Relaxed structures: Im-3m Fe(100) on P42/mnm CoGa3(100)

5 cells of Fe(100) on 1 of CoGa3(100), with [012] along [010]; the film is strained by −0.5% and −3.5% in the plane and +2.2% along its normal. The learned potential PET-MAD placed the film on the substrate, for up to three pairs of terminations. DFT then relaxed up to 6 Å on each side of the interface, with the rest of the substrate held and the rest of the film rigid, and the same atoms of each slab alone.

The interface (Co8Fe45Ga24), relaxed in r2SCAN+rVV10:
77
Lattice="6.1609 0 0 0 6.3547 0 0 0 38.4" pbc="T T F"
Ga 0.929 1.575 7.209
Ga 0.928 4.783 7.209
Co 5.425 0.004 7.31
Ga 3.896 1.667 7.962
Ga 3.894 4.695 7.964
Co 2.094 3.179 8.42
Ga 6.078 3.181 9.308
Ga 6.082 0 9.399
Ga 2.181 1.614 10.24
Ga 2.185 4.742 10.24
Co 4.008 3.176 10.291
Co 0.966 0 11.468
Ga 5.197 1.536 11.462
Ga 5.197 4.819 11.459
Ga 3.08 0 12.404
Ga 3.08 3.177 12.404
Co 5.204 0.009 13.393
Ga 0.922 1.506 13.38
Ga 0.92 4.842 13.381
Ga 4.051 1.669 14.55
Co 2.12 3.163 14.506
Ga 4.107 4.603 14.492
Ga 6.16 3.221 15.502
Ga 5.871 6.29 15.725
Ga 2.185 5.094 16.03
Ga 1.959 1.475 16.195
Co 4.005 3.096 16.506
Ga 4.833 4.999 17.829
Ga 5.949 2.288 17.945
Co 1.031 6.209 17.942
Ga 3.572 1.139 18.065
Ga 2.237 3.707 18.114
Fe 5.378 0.421 19.543
Fe 1.611 1.722 19.52
Fe 4.182 3.131 19.494
Fe 0.391 4.314 19.543
Fe 2.877 5.635 19.537
Fe 3.495 1.151 20.959
Fe 5.95 2.391 20.974
Fe 2.273 3.674 20.957
Fe 4.733 4.945 21.002
Fe 1.035 6.218 21
Fe 5.34 0.497 22.449
Fe 1.653 1.77 22.439
Fe 4.109 3.038 22.441
Fe 0.427 4.302 22.44
Fe 2.881 5.58 22.441
Fe 3.496 1.129 23.918
Fe 5.962 2.4 23.916
Fe 2.267 3.67 23.917
Fe 4.731 4.941 23.92
Fe 1.034 6.211 23.919
Fe 5.346 0.492 25.379
Fe 1.65 1.763 25.379
Fe 4.114 3.034 25.379
Fe 0.418 4.305 25.379
Fe 2.882 5.576 25.379
Fe 3.498 1.127 26.838
Fe 5.962 2.398 26.838
Fe 2.266 3.669 26.838
Fe 4.73 4.94 26.838
Fe 1.034 6.211 26.838
Fe 5.346 0.492 28.296
Fe 1.65 1.763 28.296
Fe 4.114 3.034 28.296
Fe 0.418 4.305 28.296
Fe 2.882 5.576 28.296
Fe 3.498 1.127 29.755
Fe 5.962 2.398 29.755
Fe 2.266 3.669 29.755
Fe 4.73 4.94 29.755
Fe 1.034 6.211 29.755
Fe 5.346 0.492 31.213
Fe 1.65 1.763 31.213
Fe 4.114 3.034 31.213
Fe 0.418 4.305 31.213
Fe 2.882 5.576 31.213

The strained slab of Im-3m Fe(100) alone (Fe45), relaxed in r2SCAN+rVV10:
45
Lattice="6.1609 0 0 0 6.3547 0 0 0 25.6" pbc="T T F"
Fe 5.097 0.24 6.961
Fe 1.4 1.511 6.961
Fe 3.865 2.781 6.961
Fe 0.168 4.053 6.961
Fe 2.633 5.323 6.961
Fe 3.248 0.876 8.384
Fe 5.713 2.147 8.384
Fe 2.016 3.418 8.384
Fe 4.481 4.688 8.384
Fe 0.784 5.959 8.384
Fe 5.097 0.24 9.871
Fe 1.4 1.511 9.871
Fe 3.865 2.782 9.871
Fe 0.168 4.053 9.871
Fe 2.632 5.324 9.871
Fe 3.249 0.876 11.335
Fe 5.713 2.147 11.335
Fe 2.016 3.418 11.335
Fe 4.481 4.688 11.335
Fe 0.784 5.959 11.335
Fe 5.097 0.24 12.8
Fe 1.4 1.511 12.8
Fe 3.865 2.782 12.8
Fe 0.168 4.053 12.8
Fe 2.632 5.324 12.8
Fe 3.249 0.876 14.259
Fe 5.713 2.147 14.259
Fe 2.016 3.418 14.259
Fe 4.481 4.688 14.259
Fe 0.784 5.959 14.259
Fe 5.097 0.24 15.717
Fe 1.4 1.511 15.717
Fe 3.865 2.782 15.717
Fe 0.168 4.053 15.717
Fe 2.632 5.324 15.717
Fe 3.249 0.876 17.175
Fe 5.713 2.147 17.175
Fe 2.016 3.418 17.175
Fe 4.481 4.688 17.175
Fe 0.784 5.959 17.175
Fe 5.097 0.24 18.634
Fe 1.4 1.511 18.634
Fe 3.865 2.782 18.634
Fe 0.168 4.053 18.634
Fe 2.632 5.324 18.634

The interface (Co8Fe45Ga24), relaxed in r2SCAN+rVV10:
77
Lattice="6.1609 0 0 0 6.3547 0 0 0 38.4" pbc="T T F"
Ga 3.22 0.008 6.903
Ga 0.973 1.493 7.82
Ga 0.966 4.848 7.818
Co 5.306 6.353 7.949
Ga 3.977 1.74 8.806
Ga 3.974 4.611 8.799
Co 2.08 3.175 9.08
Ga 6.116 3.18 9.959
Ga 6.099 6.354 10.036
Ga 2.146 1.627 10.906
Co 4.02 3.177 10.927
Ga 2.151 4.729 10.902
Co 0.959 0 12.123
Ga 5.2 1.537 12.115
Ga 5.198 4.819 12.113
Ga 3.08 0 13.052
Ga 3.08 3.177 13.052
Co 5.196 0.01 14.001
Ga 0.981 1.498 14.047
Ga 0.909 4.847 14.035
Ga 4.233 4.503 15.139
Co 2.155 3.249 15.172
Ga 3.62 1.301 15.37
Ga 0.026 2.972 16.05
Ga 5.989 0.114 16.229
Ga 2.2 5.316 16.521
Co 4.021 2.948 17.045
Ga 3.175 0.879 18.109
Ga 1.909 3.371 18.143
Ga 4.697 4.87 18.179
Ga 5.796 1.952 18.356
Co 0.778 5.992 18.404
Fe 3.868 2.821 19.726
Fe 0.23 4.064 19.85
Fe 2.667 5.341 19.767
Fe 5.058 0.211 19.889
Fe 1.472 1.486 19.868
Fe 3.256 0.889 21.309
Fe 5.72 2.149 21.27
Fe 2.054 3.428 21.291
Fe 4.502 4.689 21.287
Fe 0.811 5.966 21.297
Fe 3.891 2.788 22.746
Fe 0.189 4.057 22.744
Fe 2.655 5.329 22.75
Fe 5.114 0.246 22.754
Fe 1.412 1.523 22.753
Fe 3.267 0.882 24.226
Fe 5.729 2.153 24.226
Fe 2.038 3.423 24.222
Fe 4.501 4.692 24.224
Fe 0.806 5.964 24.226
Fe 5.115 0.245 25.687
Fe 1.419 1.516 25.687
Fe 3.883 2.787 25.687
Fe 0.187 4.058 25.687
Fe 2.651 5.328 25.687
Fe 3.267 0.88 27.145
Fe 5.732 2.151 27.145
Fe 2.035 3.422 27.145
Fe 4.499 4.693 27.145
Fe 0.803 5.964 27.145
Fe 5.115 0.245 28.604
Fe 1.419 1.516 28.604
Fe 3.883 2.787 28.604
Fe 0.187 4.058 28.604
Fe 2.651 5.328 28.604
Fe 3.267 0.88 30.062
Fe 5.732 2.151 30.062
Fe 2.035 3.422 30.062
Fe 4.499 4.693 30.062
Fe 0.803 5.964 30.062
Fe 5.115 0.245 31.521
Fe 1.419 1.516 31.521
Fe 3.883 2.787 31.521
Fe 0.187 4.058 31.521
Fe 2.651 5.328 31.521

The interface (Co8Fe45Ga24), relaxed in r2SCAN+rVV10:
77
Lattice="6.1609 0 0 0 6.3547 0 0 0 38.4" pbc="T T F"
Ga 3.028 3.172 6.834
Ga 3.258 0.029 7.011
Ga 0.927 1.476 7.987
Ga 0.918 4.862 7.981
Co 5.282 6.353 8.169
Ga 4.003 1.695 9.115
Ga 3.999 4.654 9.099
Co 2.089 3.175 9.249
Ga 6.128 3.181 10.159
Ga 6.136 6.352 10.236
Ga 2.131 1.645 11.111
Co 4.021 3.177 11.144
Ga 2.136 4.711 11.108
Co 0.956 0 12.316
Ga 5.228 1.55 12.339
Ga 5.228 4.804 12.339
Ga 3.08 0 13.272
Ga 3.08 3.177 13.272
Co 5.193 6.351 14.241
Ga 0.982 1.494 14.257
Ga 0.959 4.875 14.253
Co 2.123 3.224 15.357
Ga 3.784 1.448 15.517
Ga 3.943 4.757 15.525
Ga 6.12 3.127 16.144
Ga 0.133 0.043 16.396
Co 4.024 3.039 17.21
Ga 1.907 3.947 17.844
Ga 3.033 0.986 18.141
Ga 4.681 5.039 18.306
Ga 5.83 2.116 18.465
Co 0.792 6.187 18.604
Fe 3.788 2.996 19.76
Fe 0.318 4.202 19.896
Fe 2.68 5.502 19.885
Fe 5.071 0.393 20.006
Fe 1.497 1.755 19.971
Fe 3.271 1.078 21.41
Fe 5.738 2.329 21.359
Fe 2.082 3.625 21.421
Fe 4.535 4.845 21.37
Fe 0.838 6.136 21.4
Fe 5.14 0.423 22.846
Fe 0.21 4.231 22.842
Fe 1.429 1.7 22.851
Fe 3.922 2.966 22.853
Fe 2.692 5.516 22.852
Fe 3.291 1.064 24.319
Fe 5.756 2.332 24.323
Fe 2.067 3.606 24.319
Fe 4.531 4.871 24.321
Fe 0.832 6.143 24.321
Fe 5.144 0.426 25.785
Fe 1.447 1.697 25.785
Fe 3.911 2.968 25.785
Fe 0.215 4.239 25.785
Fe 2.679 5.51 25.785
Fe 3.295 1.062 27.244
Fe 5.76 2.333 27.244
Fe 2.063 3.604 27.244
Fe 4.527 4.875 27.244
Fe 0.831 6.146 27.244
Fe 5.144 0.426 28.702
Fe 1.447 1.697 28.702
Fe 3.911 2.968 28.702
Fe 0.215 4.239 28.702
Fe 2.679 5.51 28.702
Fe 3.295 1.062 30.161
Fe 5.76 2.333 30.161
Fe 2.063 3.604 30.161
Fe 4.527 4.875 30.161
Fe 0.831 6.146 30.161
Fe 5.144 0.426 31.619
Fe 1.447 1.697 31.619
Fe 3.911 2.968 31.619
Fe 0.215 4.239 31.619
Fe 2.679 5.51 31.619
